Relaxed structures from a DFT study of the reaction Cl* + H* → HCl(g) (recombinative desorption) at neighbouring atoms of two dimers in one row (Si-Cl and Si-H) on otherwise clean Si(001)-2×1, with one Ge atom in the nearest like top site that isn't bonded to the site

They can include metastable forms and reference structures, such as a clean host or a free molecule. Learned potentials proposed many of the starting structures, and made any amorphous part.

A slab (ClGeH33Si111), relaxed in r2SCAN+rVV10 with the first 64 atoms held:
146
Lattice="15.3748 0 0 0 15.3748 0 0 0 22.5" pbc="T T F"
H 1.922 0.789 6
H 5.766 0.789 6
H 9.609 0.789 6
H 13.453 0.789 6
H 1.922 3.055 6
H 5.766 3.055 6
H 9.609 3.055 6
H 13.453 3.055 6
H 1.922 4.633 6
H 5.766 4.633 6
H 9.609 4.633 6
H 13.453 4.633 6
H 1.922 6.899 6
H 5.766 6.899 6
H 9.609 6.899 6
H 13.453 6.899 6
H 1.922 8.476 6
H 5.766 8.476 6
H 9.609 8.476 6
H 13.453 8.476 6
H 1.922 10.742 6
H 5.766 10.742 6
H 9.609 10.742 6
H 13.453 10.742 6
H 1.922 12.32 6
H 5.766 12.32 6
H 9.609 12.32 6
H 13.453 12.32 6
H 1.922 14.586 6
H 5.766 14.586 6
H 9.609 14.586 6
H 13.453 14.586 6
Si 1.922 1.922 6.968
Si 5.766 1.922 6.968
Si 9.609 1.922 6.968
Si 13.453 1.922 6.968
Si 1.922 5.766 6.968
Si 5.766 5.766 6.968
Si 9.609 5.766 6.968
Si 13.453 5.766 6.968
Si 1.922 9.609 6.968
Si 5.766 9.609 6.968
Si 9.609 9.609 6.968
Si 13.453 9.609 6.968
Si 1.922 13.453 6.968
Si 5.766 13.453 6.968
Si 9.609 13.453 6.968
Si 13.453 13.453 6.968
Si 0 1.922 8.327
Si 3.844 1.922 8.327
Si 7.687 1.922 8.327
Si 11.531 1.922 8.327
Si 0 5.766 8.327
Si 3.844 5.766 8.327
Si 7.687 5.766 8.327
Si 11.531 5.766 8.327
Si 0 9.609 8.327
Si 3.844 9.609 8.327
Si 7.687 9.609 8.327
Si 11.531 9.609 8.327
Si 0 13.453 8.327
Si 3.844 13.453 8.327
Si 7.687 13.453 8.327
Si 11.531 13.453 8.327
Si 3.898 0.002 9.673
Si 7.667 -0.001 9.685
Si 11.585 0 9.688
Si 15.357 0.001 9.68
Si 3.863 3.844 9.687
Si 7.625 3.845 9.684
Si 11.545 3.842 9.687
Si 15.313 3.843 9.68
Si 3.907 7.686 9.676
Si 7.682 7.692 9.701
Si 11.589 7.689 9.692
Si 15.364 7.686 9.683
Si 3.86 11.531 9.681
Si 7.628 11.528 9.681
Si 11.554 11.53 9.681
Si 15.314 11.53 9.678
Si 1.948 0.003 10.937
Si 1.891 3.846 10.939
Si 9.579 3.856 10.946
Si 1.958 7.684 10.94
Si 1.893 11.529 10.938
Si 9.589 11.512 10.936
Si 9.629 0.01 10.958
Si 9.65 7.687 10.987
Si 5.779 0.011 11.123
Si 13.482 0.007 11.133
Si 13.427 3.844 11.136
Si 5.739 3.852 11.146
Si 5.786 7.678 11.133
Si 13.489 7.677 11.134
Si 5.737 11.524 11.134
Si 13.431 11.526 11.135
Si 9.608 13.433 12.25
Si 1.921 1.923 12.265
Si 9.596 1.936 12.285
Si 1.927 5.764 12.272
Si 9.587 5.753 12.3
Si 1.926 9.608 12.265
Si 9.604 9.634 12.314
Si 1.918 13.453 12.259
Si 5.76 1.921 12.542
Si 13.456 1.925 12.546
Si 13.456 5.76 12.547
Si 5.748 9.598 12.535
Si 13.475 9.599 12.535
Si 5.728 13.462 12.515
Si 13.471 13.457 12.528
Si 5.782 5.771 12.562
Si 7.753 13.425 13.745
Si 3.735 1.818 13.798
Si 11.428 1.845 13.798
Si 0.107 2.032 13.802
Si 7.768 2.054 13.819
Si 0.107 5.654 13.802
Si 7.806 5.72 13.816
Si 3.748 5.876 13.805
Si 11.436 5.853 13.806
Si 3.735 9.495 13.806
Si 11.478 9.459 13.822
Si 7.767 9.575 13.778
Si 0.115 9.711 13.798
Si 0.11 13.346 13.798
Si 3.724 13.565 13.799
Si 11.442 13.558 13.763
Si 0.992 0.003 14.533
Si 8.685 0.044 14.511
Si 2.859 3.85 14.538
Si 0.994 7.68 14.537
Si 2.852 11.528 14.53
Si 10.529 3.859 14.558
Si 10.735 11.501 14.562
Si 8.452 7.667 14.977
Si 8.387 11.512 14.958
Si 10.903 0 15.219
Si 10.877 7.659 15.244
Si 3.215 0.005 15.261
Si 0.634 3.843 15.262
Si 3.215 7.684 15.267
Si 0.628 11.529 15.256
Ge 8.242 3.877 15.398
H 8.03 11.559 16.402
Cl 7.554 7.711 16.863

A slab (ClGeH33Si111), relaxed in r2SCAN+rVV10 with the first 64 atoms held:
146
Lattice="15.3748 0 0 0 15.3748 0 0 0 22.5" pbc="T T F"
H 1.922 0.789 6
H 5.766 0.789 6
H 9.609 0.789 6
H 13.453 0.789 6
H 1.922 3.055 6
H 5.766 3.055 6
H 9.609 3.055 6
H 13.453 3.055 6
H 1.922 4.633 6
H 5.766 4.633 6
H 9.609 4.633 6
H 13.453 4.633 6
H 1.922 6.899 6
H 5.766 6.899 6
H 9.609 6.899 6
H 13.453 6.899 6
H 1.922 8.476 6
H 5.766 8.476 6
H 9.609 8.476 6
H 13.453 8.476 6
H 1.922 10.742 6
H 5.766 10.742 6
H 9.609 10.742 6
H 13.453 10.742 6
H 1.922 12.32 6
H 5.766 12.32 6
H 9.609 12.32 6
H 13.453 12.32 6
H 1.922 14.586 6
H 5.766 14.586 6
H 9.609 14.586 6
H 13.453 14.586 6
Si 1.922 1.922 6.968
Si 5.766 1.922 6.968
Si 9.609 1.922 6.968
Si 13.453 1.922 6.968
Si 1.922 5.766 6.968
Si 5.766 5.766 6.968
Si 9.609 5.766 6.968
Si 13.453 5.766 6.968
Si 1.922 9.609 6.968
Si 5.766 9.609 6.968
Si 9.609 9.609 6.968
Si 13.453 9.609 6.968
Si 1.922 13.453 6.968
Si 5.766 13.453 6.968
Si 9.609 13.453 6.968
Si 13.453 13.453 6.968
Si 0 1.922 8.327
Si 3.844 1.922 8.327
Si 7.687 1.922 8.327
Si 11.531 1.922 8.327
Si 0 5.766 8.327
Si 3.844 5.766 8.327
Si 7.687 5.766 8.327
Si 11.531 5.766 8.327
Si 0 9.609 8.327
Si 3.844 9.609 8.327
Si 7.687 9.609 8.327
Si 11.531 9.609 8.327
Si 0 13.453 8.327
Si 3.844 13.453 8.327
Si 7.687 13.453 8.327
Si 11.531 13.453 8.327
Si 3.864 -0.001 9.688
Si 7.629 0 9.688
Si 11.543 0.002 9.69
Si 15.311 0.001 9.681
Si 3.899 3.84 9.674
Si 7.664 3.844 9.681
Si 11.586 3.845 9.685
Si 15.357 3.842 9.68
Si 3.861 7.688 9.681
Si 7.632 7.689 9.683
Si 11.554 7.69 9.682
Si 15.315 7.689 9.678
Si 3.907 11.534 9.676
Si 7.681 11.524 9.699
Si 11.588 11.526 9.691
Si 15.363 11.533 9.682
Si 1.949 3.842 10.938
Si 9.626 3.836 10.945
Si 1.894 7.688 10.938
Si 9.592 7.702 10.943
Si 1.957 11.536 10.939
Si 1.891 15.373 10.939
Si 9.648 11.511 10.983
Si 9.58 15.36 10.96
Si 13.426 0.002 11.138
Si 5.781 3.829 11.126
Si 13.482 3.839 11.133
Si 5.739 7.697 11.133
Si 13.433 7.697 11.135
Si 5.785 11.544 11.133
Si 13.488 11.544 11.134
Si 5.741 15.364 11.147
Si 9.621 5.778 12.247
Si 1.918 1.921 12.264
Si 9.608 1.922 12.284
Si 1.919 5.765 12.262
Si 1.927 9.611 12.262
Si 9.608 9.57 12.333
Si 9.591 13.445 12.289
Si 1.923 13.454 12.273
Si 5.756 1.917 12.548
Si 13.451 1.923 12.548
Si 5.724 5.757 12.51
Si 13.474 5.766 12.524
Si 5.748 9.624 12.534
Si 13.478 9.625 12.536
Si 13.449 13.461 12.548
Si 5.784 13.449 12.567
Si 7.755 5.803 13.72
Si 0.104 1.815 13.801
Si 7.776 1.764 13.806
Si 3.729 2.027 13.8
Si 11.43 2.041 13.812
Si 3.726 5.655 13.801
Si 11.45 5.667 13.761
Si 0.109 5.875 13.799
Si 0.119 9.509 13.797
Si 3.735 9.725 13.801
Si 7.761 9.673 13.787
Si 11.49 9.778 13.834
Si 3.745 13.346 13.802
Si 11.423 13.369 13.799
Si 7.819 13.474 13.812
Si 0.102 13.564 13.803
Si 10.528 0.009 14.526
Si 0.989 3.843 14.534
Si 2.856 7.693 14.53
Si 10.748 7.732 14.548
Si 0.994 11.54 14.538
Si 2.851 15.37 14.536
Ge 8.688 3.803 14.62
Si 8.393 7.72 14.909
Si 8.45 11.552 15.027
Si 8.308 15.329 15.222
Si 0.627 0.002 15.261
Si 3.213 3.841 15.263
Si 10.995 3.873 15.283
Si 0.632 7.691 15.255
Si 3.216 11.537 15.263
Si 10.882 11.571 15.255
H 7.819 11.529 16.379
Cl 7.868 7.632 16.914

A slab (ClGeH33Si111), relaxed in r2SCAN+rVV10 with the first 64 atoms held:
146
Lattice="15.3748 0 0 0 15.3748 0 0 0 22.5" pbc="T T F"
H 1.922 0.789 6
H 5.766 0.789 6
H 9.609 0.789 6
H 13.453 0.789 6
H 1.922 3.055 6
H 5.766 3.055 6
H 9.609 3.055 6
H 13.453 3.055 6
H 1.922 4.633 6
H 5.766 4.633 6
H 9.609 4.633 6
H 13.453 4.633 6
H 1.922 6.899 6
H 5.766 6.899 6
H 9.609 6.899 6
H 13.453 6.899 6
H 1.922 8.476 6
H 5.766 8.476 6
H 9.609 8.476 6
H 13.453 8.476 6
H 1.922 10.742 6
H 5.766 10.742 6
H 9.609 10.742 6
H 13.453 10.742 6
H 1.922 12.32 6
H 5.766 12.32 6
H 9.609 12.32 6
H 13.453 12.32 6
H 1.922 14.586 6
H 5.766 14.586 6
H 9.609 14.586 6
H 13.453 14.586 6
Si 1.922 1.922 6.968
Si 5.766 1.922 6.968
Si 9.609 1.922 6.968
Si 13.453 1.922 6.968
Si 1.922 5.766 6.968
Si 5.766 5.766 6.968
Si 9.609 5.766 6.968
Si 13.453 5.766 6.968
Si 1.922 9.609 6.968
Si 5.766 9.609 6.968
Si 9.609 9.609 6.968
Si 13.453 9.609 6.968
Si 1.922 13.453 6.968
Si 5.766 13.453 6.968
Si 9.609 13.453 6.968
Si 13.453 13.453 6.968
Si 0 1.922 8.327
Si 3.844 1.922 8.327
Si 7.687 1.922 8.327
Si 11.531 1.922 8.327
Si 0 5.766 8.327
Si 3.844 5.766 8.327
Si 7.687 5.766 8.327
Si 11.531 5.766 8.327
Si 0 9.609 8.327
Si 3.844 9.609 8.327
Si 7.687 9.609 8.327
Si 11.531 9.609 8.327
Si 0 13.453 8.327
Si 3.844 13.453 8.327
Si 7.687 13.453 8.327
Si 11.531 13.453 8.327
Si 3.863 0 9.685
Si 7.63 -0.001 9.688
Si 11.544 0.001 9.688
Si 15.316 0.002 9.677
Si 3.901 3.841 9.677
Si 7.669 3.843 9.684
Si 11.585 3.845 9.689
Si 15.353 3.843 9.686
Si 3.863 7.687 9.682
Si 7.642 7.69 9.69
Si 11.557 7.689 9.683
Si 15.318 7.686 9.678
Si 3.902 11.533 9.677
Si 7.666 11.53 9.684
Si 11.582 11.528 9.686
Si 15.357 11.531 9.684
Si 1.893 0 10.939
Si 1.95 3.843 10.939
Si 1.896 7.686 10.94
Si 1.951 11.532 10.94
Si 9.582 0 10.96
Si 9.628 3.849 10.955
Si 9.604 7.699 10.956
Si 9.627 11.523 10.952
Si 13.431 0.009 11.13
Si 5.786 3.832 11.13
Si 13.476 3.845 11.145
Si 5.743 7.689 11.133
Si 13.437 7.681 11.134
Si 5.782 11.538 11.132
Si 13.477 11.53 11.135
Si 5.739 15.369 11.144
Si 1.921 1.921 12.265
Si 9.609 1.927 12.29
Si 1.923 5.764 12.267
Si 9.645 5.779 12.271
Si 1.926 9.609 12.265
Si 9.611 9.612 12.292
Si 9.573 13.443 12.269
Si 1.923 13.454 12.267
Si 5.742 5.756 12.522
Si 5.751 9.614 12.533
Si 13.475 9.606 12.535
Si 13.474 13.461 12.527
Si 5.76 1.918 12.552
Si 13.453 1.92 12.552
Si 13.454 5.766 12.552
Si 5.769 13.451 12.555
Si 7.778 5.809 13.735
Si 0.108 1.813 13.803
Si 7.781 1.776 13.813
Si 3.733 2.027 13.803
Si 11.435 2.039 13.823
Si 3.735 5.654 13.803
Si 11.428 5.69 13.805
Si 0.108 5.872 13.8
Si 0.115 9.497 13.801
Si 7.779 9.625 13.766
Si 11.454 9.61 13.781
Si 3.737 9.72 13.801
Si 3.739 13.345 13.801
Si 11.44 13.43 13.753
Si 7.801 13.498 13.802
Si 0.111 13.563 13.803
Si 10.498 0.033 14.539
Si 0.992 3.843 14.536
Si 2.86 7.688 14.536
Si 0.99 11.53 14.534
Si 2.851 15.372 14.537
Ge 8.71 3.806 14.629
Si 10.821 7.666 14.911
Si 10.763 11.531 14.937
Si 8.43 7.704 14.953
Si 8.364 11.544 14.99
Si 8.283 15.334 15.239
Si 0.627 0.001 15.266
Si 3.216 3.841 15.264
Si 11.008 3.863 15.287
Si 0.636 7.684 15.261
Si 3.212 11.533 15.26
H 7.856 11.524 16.391
Cl 7.645 7.674 16.879

A slab (ClGeH33Si111), relaxed in r2SCAN+rVV10 with the first 64 atoms held:
146
Lattice="15.3748 0 0 0 15.3748 0 0 0 25" pbc="T T F"
H 1.922 0.789 6
H 5.766 0.789 6
H 9.609 0.789 6
H 13.453 0.789 6
H 1.922 3.055 6
H 5.766 3.055 6
H 9.609 3.055 6
H 13.453 3.055 6
H 1.922 4.633 6
H 5.766 4.633 6
H 9.609 4.633 6
H 13.453 4.633 6
H 1.922 6.899 6
H 5.766 6.899 6
H 9.609 6.899 6
H 13.453 6.899 6
H 1.922 8.476 6
H 5.766 8.476 6
H 9.609 8.476 6
H 13.453 8.476 6
H 1.922 10.742 6
H 5.766 10.742 6
H 9.609 10.742 6
H 13.453 10.742 6
H 1.922 12.32 6
H 5.766 12.32 6
H 9.609 12.32 6
H 13.453 12.32 6
H 1.922 14.586 6
H 5.766 14.586 6
H 9.609 14.586 6
H 13.453 14.586 6
Si 1.922 1.922 6.968
Si 5.766 1.922 6.968
Si 9.609 1.922 6.968
Si 13.453 1.922 6.968
Si 1.922 5.766 6.968
Si 5.766 5.766 6.968
Si 9.609 5.766 6.968
Si 13.453 5.766 6.968
Si 1.922 9.609 6.968
Si 5.766 9.609 6.968
Si 9.609 9.609 6.968
Si 13.453 9.609 6.968
Si 1.922 13.453 6.968
Si 5.766 13.453 6.968
Si 9.609 13.453 6.968
Si 13.453 13.453 6.968
Si 0 1.922 8.327
Si 3.844 1.922 8.327
Si 7.687 1.922 8.327
Si 11.531 1.922 8.327
Si 0 5.766 8.327
Si 3.844 5.766 8.327
Si 7.687 5.766 8.327
Si 11.531 5.766 8.327
Si 0 9.609 8.327
Si 3.844 9.609 8.327
Si 7.687 9.609 8.327
Si 11.531 9.609 8.327
Si 0 13.453 8.327
Si 3.844 13.453 8.327
Si 7.687 13.453 8.327
Si 11.531 13.453 8.327
Si 3.863 -0.001 9.687
Si 7.629 0 9.688
Si 11.543 0.002 9.69
Si 15.311 0.001 9.681
Si 3.898 3.84 9.674
Si 7.664 3.845 9.681
Si 11.586 3.845 9.685
Si 15.357 3.842 9.68
Si 3.86 7.688 9.681
Si 7.631 7.69 9.683
Si 11.554 7.689 9.682
Si 15.315 7.689 9.678
Si 3.906 11.534 9.675
Si 7.68 11.523 9.699
Si 11.588 11.526 9.691
Si 15.363 11.533 9.682
Si 1.949 3.842 10.938
Si 9.627 3.836 10.946
Si 1.893 7.689 10.938
Si 9.59 7.701 10.941
Si 1.957 11.536 10.939
Si 1.891 15.373 10.939
Si 9.648 11.513 10.983
Si 9.581 15.362 10.959
Si 13.426 0.002 11.138
Si 5.78 3.829 11.125
Si 13.482 3.838 11.133
Si 5.738 7.697 11.132
Si 13.433 7.696 11.134
Si 5.784 11.543 11.133
Si 13.488 11.545 11.133
Si 5.74 15.364 11.146
Si 9.618 5.778 12.249
Si 1.918 1.921 12.264
Si 9.609 1.922 12.285
Si 1.919 5.765 12.261
Si 1.926 9.612 12.262
Si 9.606 9.569 12.33
Si 9.59 13.446 12.288
Si 1.924 13.454 12.272
Si 5.755 1.917 12.547
Si 13.451 1.922 12.55
Si 5.722 5.757 12.508
Si 13.475 5.766 12.523
Si 5.745 9.624 12.533
Si 13.48 9.625 12.534
Si 13.45 13.462 12.548
Si 5.782 13.449 12.566
Si 7.751 5.802 13.721
Si 0.105 1.815 13.801
Si 7.775 1.763 13.804
Si 3.73 2.027 13.8
Si 11.43 2.041 13.813
Si 3.726 5.655 13.801
Si 11.451 5.663 13.761
Si 0.11 5.874 13.798
Si 0.119 9.51 13.797
Si 3.733 9.726 13.802
Si 7.757 9.67 13.785
Si 11.49 9.777 13.829
Si 3.744 13.345 13.804
Si 11.423 13.371 13.797
Si 7.817 13.476 13.81
Si 0.103 13.566 13.802
Si 10.525 0.01 14.527
Si 0.991 3.843 14.533
Si 2.854 7.693 14.53
Si 10.745 7.73 14.537
Si 0.992 11.541 14.539
Si 2.851 15.37 14.537
Ge 8.684 3.802 14.622
Si 8.392 7.718 14.908
Si 8.442 11.551 15.023
Si 10.873 11.57 15.243
Si 8.306 15.33 15.222
Si 0.627 0.003 15.263
Si 3.215 3.841 15.263
Si 10.991 3.872 15.284
Si 0.63 7.691 15.255
Si 3.215 11.537 15.265
H 7.813 11.528 16.376
Cl 7.888 7.632 16.919

A slab (ClGeH33Si111), relaxed in r2SCAN+rVV10 with the first 64 atoms held:
146
Lattice="15.3748 0 0 0 15.3748 0 0 0 25" pbc="T T F"
H 1.922 0.789 6
H 5.766 0.789 6
H 9.609 0.789 6
H 13.453 0.789 6
H 1.922 3.055 6
H 5.766 3.055 6
H 9.609 3.055 6
H 13.453 3.055 6
H 1.922 4.633 6
H 5.766 4.633 6
H 9.609 4.633 6
H 13.453 4.633 6
H 1.922 6.899 6
H 5.766 6.899 6
H 9.609 6.899 6
H 13.453 6.899 6
H 1.922 8.476 6
H 5.766 8.476 6
H 9.609 8.476 6
H 13.453 8.476 6
H 1.922 10.742 6
H 5.766 10.742 6
H 9.609 10.742 6
H 13.453 10.742 6
H 1.922 12.32 6
H 5.766 12.32 6
H 9.609 12.32 6
H 13.453 12.32 6
H 1.922 14.586 6
H 5.766 14.586 6
H 9.609 14.586 6
H 13.453 14.586 6
Si 1.922 1.922 6.968
Si 5.766 1.922 6.968
Si 9.609 1.922 6.968
Si 13.453 1.922 6.968
Si 1.922 5.766 6.968
Si 5.766 5.766 6.968
Si 9.609 5.766 6.968
Si 13.453 5.766 6.968
Si 1.922 9.609 6.968
Si 5.766 9.609 6.968
Si 9.609 9.609 6.968
Si 13.453 9.609 6.968
Si 1.922 13.453 6.968
Si 5.766 13.453 6.968
Si 9.609 13.453 6.968
Si 13.453 13.453 6.968
Si 0 1.922 8.327
Si 3.844 1.922 8.327
Si 7.687 1.922 8.327
Si 11.531 1.922 8.327
Si 0 5.766 8.327
Si 3.844 5.766 8.327
Si 7.687 5.766 8.327
Si 11.531 5.766 8.327
Si 0 9.609 8.327
Si 3.844 9.609 8.327
Si 7.687 9.609 8.327
Si 11.531 9.609 8.327
Si 0 13.453 8.327
Si 3.844 13.453 8.327
Si 7.687 13.453 8.327
Si 11.531 13.453 8.327
Si 3.864 0 9.685
Si 7.63 0 9.688
Si 11.544 0.001 9.688
Si 15.316 0.002 9.677
Si 3.901 3.841 9.677
Si 7.669 3.843 9.685
Si 11.585 3.845 9.689
Si 15.353 3.843 9.686
Si 3.863 7.687 9.682
Si 7.642 7.69 9.69
Si 11.557 7.689 9.683
Si 15.318 7.686 9.678
Si 3.902 11.533 9.677
Si 7.666 11.53 9.684
Si 11.583 11.528 9.686
Si 15.357 11.531 9.684
Si 1.893 0 10.938
Si 1.95 3.843 10.939
Si 1.895 7.686 10.939
Si 1.952 11.532 10.939
Si 9.629 3.849 10.956
Si 9.602 7.7 10.955
Si 9.628 11.525 10.952
Si 9.581 15.373 10.96
Si 13.43 0.008 11.13
Si 5.786 3.832 11.13
Si 13.476 3.845 11.145
Si 5.743 7.689 11.132
Si 13.437 7.682 11.134
Si 5.782 11.538 11.132
Si 13.477 11.531 11.135
Si 5.739 15.369 11.144
Si 1.92 1.921 12.265
Si 9.609 1.927 12.29
Si 1.922 5.764 12.267
Si 9.643 5.779 12.27
Si 1.926 9.609 12.264
Si 9.611 9.613 12.292
Si 9.574 13.443 12.271
Si 1.924 13.454 12.266
Si 5.741 5.756 12.522
Si 5.751 9.614 12.533
Si 13.475 9.606 12.535
Si 13.473 13.461 12.527
Si 5.76 1.918 12.552
Si 13.453 1.919 12.552
Si 13.454 5.766 12.551
Si 5.771 13.451 12.555
Si 7.777 5.808 13.735
Si 0.107 1.813 13.803
Si 7.781 1.774 13.813
Si 3.732 2.028 13.802
Si 11.435 2.037 13.823
Si 3.735 5.654 13.804
Si 11.428 5.687 13.804
Si 0.108 5.872 13.8
Si 0.115 9.498 13.8
Si 7.779 9.626 13.766
Si 11.454 9.612 13.781
Si 3.737 9.719 13.801
Si 3.739 13.346 13.8
Si 11.44 13.427 13.755
Si 7.802 13.497 13.803
Si 0.111 13.564 13.803
Si 10.499 0.031 14.54
Si 0.991 3.844 14.536
Si 2.86 7.688 14.536
Si 0.99 11.531 14.534
Si 2.851 15.372 14.537
Ge 8.709 3.805 14.629
Si 10.82 7.665 14.906
Si 10.766 11.53 14.945
Si 8.428 7.705 14.953
Si 8.368 11.544 14.992
Si 8.284 15.333 15.239
Si 0.627 0.001 15.265
Si 3.215 3.841 15.264
Si 11.008 3.862 15.287
Si 0.635 7.684 15.261
Si 3.213 11.533 15.259
H 7.858 11.523 16.392
Cl 7.648 7.673 16.881

A slab (GeH32Si111), relaxed in r2SCAN+rVV10 with the first 64 atoms held:
144
Lattice="15.3748 0 0 0 15.3748 0 0 0 25" pbc="T T F"
H 1.922 0.789 6
H 5.766 0.789 6
H 9.609 0.789 6
H 13.453 0.789 6
H 1.922 3.055 6
H 5.766 3.055 6
H 9.609 3.055 6
H 13.453 3.055 6
H 1.922 4.633 6
H 5.766 4.633 6
H 9.609 4.633 6
H 13.453 4.633 6
H 1.922 6.899 6
H 5.766 6.899 6
H 9.609 6.899 6
H 13.453 6.899 6
H 1.922 8.476 6
H 5.766 8.476 6
H 9.609 8.476 6
H 13.453 8.476 6
H 1.922 10.742 6
H 5.766 10.742 6
H 9.609 10.742 6
H 13.453 10.742 6
H 1.922 12.32 6
H 5.766 12.32 6
H 9.609 12.32 6
H 13.453 12.32 6
H 1.922 14.586 6
H 5.766 14.586 6
H 9.609 14.586 6
H 13.453 14.586 6
Si 1.922 1.922 6.968
Si 5.766 1.922 6.968
Si 9.609 1.922 6.968
Si 13.453 1.922 6.968
Si 1.922 5.766 6.968
Si 5.766 5.766 6.968
Si 9.609 5.766 6.968
Si 13.453 5.766 6.968
Si 1.922 9.609 6.968
Si 5.766 9.609 6.968
Si 9.609 9.609 6.968
Si 13.453 9.609 6.968
Si 1.922 13.453 6.968
Si 5.766 13.453 6.968
Si 9.609 13.453 6.968
Si 13.453 13.453 6.968
Si 0 1.922 8.327
Si 3.844 1.922 8.327
Si 7.687 1.922 8.327
Si 11.531 1.922 8.327
Si 0 5.766 8.327
Si 3.844 5.766 8.327
Si 7.687 5.766 8.327
Si 11.531 5.766 8.327
Si 0 9.609 8.327
Si 3.844 9.609 8.327
Si 7.687 9.609 8.327
Si 11.531 9.609 8.327
Si 0 13.453 8.327
Si 3.844 13.453 8.327
Si 7.687 13.453 8.327
Si 11.531 13.453 8.327
Si 3.863 0 9.684
Si 7.63 0.001 9.684
Si 11.55 0.003 9.681
Si 15.317 0.002 9.676
Si 3.902 3.841 9.678
Si 7.669 3.841 9.681
Si 11.589 3.843 9.684
Si 15.354 3.843 9.686
Si 3.864 7.688 9.685
Si 7.645 7.688 9.692
Si 11.551 7.687 9.686
Si 15.315 7.686 9.68
Si 3.903 11.532 9.68
Si 7.667 11.531 9.685
Si 11.577 11.53 9.69
Si 15.354 11.531 9.685
Si 1.893 0 10.939
Si 9.587 0.003 10.944
Si 1.95 3.843 10.939
Si 9.631 3.841 10.942
Si 1.894 7.686 10.939
Si 1.949 11.532 10.939
Si 9.6 7.691 10.968
Si 9.621 11.524 10.961
Si 13.432 0.009 11.127
Si 5.788 3.834 11.13
Si 13.477 3.845 11.144
Si 5.746 7.689 11.137
Si 13.432 7.681 11.138
Si 5.787 11.538 11.138
Si 13.472 11.531 11.139
Si 5.739 15.372 11.141
Si 1.921 1.922 12.265
Si 9.612 1.923 12.277
Si 1.92 5.765 12.266
Si 9.644 5.756 12.269
Si 1.922 9.609 12.264
Si 9.61 9.61 12.303
Si 1.923 13.454 12.267
Si 9.577 13.456 12.262
Si 5.761 1.919 12.549
Si 13.454 1.919 12.549
Si 5.742 5.756 12.528
Si 5.746 9.614 12.542
Si 13.471 9.606 12.543
Si 13.473 13.466 12.529
Si 13.451 5.764 12.555
Si 5.767 13.456 12.555
Si 7.778 5.796 13.746
Si 0.107 1.814 13.802
Si 7.787 1.777 13.8
Si 3.735 2.028 13.802
Si 11.435 2.044 13.818
Si 3.732 5.654 13.803
Si 11.425 5.655 13.805
Si 0.106 5.872 13.801
Si 0.113 9.498 13.802
Si 7.769 9.612 13.789
Si 11.45 9.617 13.791
Si 3.73 9.721 13.802
Si 3.737 13.347 13.802
Si 11.437 13.451 13.752
Si 0.11 13.565 13.803
Si 7.799 13.551 13.797
Si 2.85 -0.001 14.537
Si 10.49 0.049 14.538
Si 0.993 3.844 14.535
Si 2.855 7.687 14.535
Si 0.988 11.532 14.535
Ge 8.709 3.799 14.632
Si 10.785 7.65 14.844
Si 8.468 7.688 14.908
Si 10.749 11.547 14.912
Si 8.43 11.569 14.854
Si 0.627 0.003 15.265
Si 3.217 3.841 15.264
Si 11.013 3.849 15.307
Si 0.632 7.684 15.262
Si 3.21 11.535 15.262
Si 8.275 15.36 15.264
